Relaxed crystal structures

Nd3SbO7 (Cmcm), relaxed in r2SCAN:
{"group": "Cmcm", "cell": {"a": 7.665, "b": 10.886, "c": 7.713}, "sites": [["Nd", "4a", 0, 0, 0], ["Nd", "8g", 0.2339, 0.2669, 0.25], ["Sb", "4b", 0, 0.5, 0], ["O", "4c", 0, 0.1344, 0.25], ["O", "4c", 0, 0.4391, 0.25], ["O", "4c", 0, 0.8703, 0.25], ["O", "16h", 0.19, 0.3782, 0.5282]]}

Nd2Be2SiO7 (P-421m), relaxed in r2SCAN:
{"group": "P-42_1m", "cell": {"a": 7.471, "c": 4.872}, "sites": [["Nd", "4e", 0.1605, 0.6605, 0.494], ["Be", "4e", 0.365, 0.865, 0.0359], ["Si", "2a", 0, 0, 0], ["O", "2c", 0, 0.5, 0.8312], ["O", "4e", 0.3592, 0.8592, 0.7128], ["O", "8f", 0.0766, 0.1641, 0.8104]]}
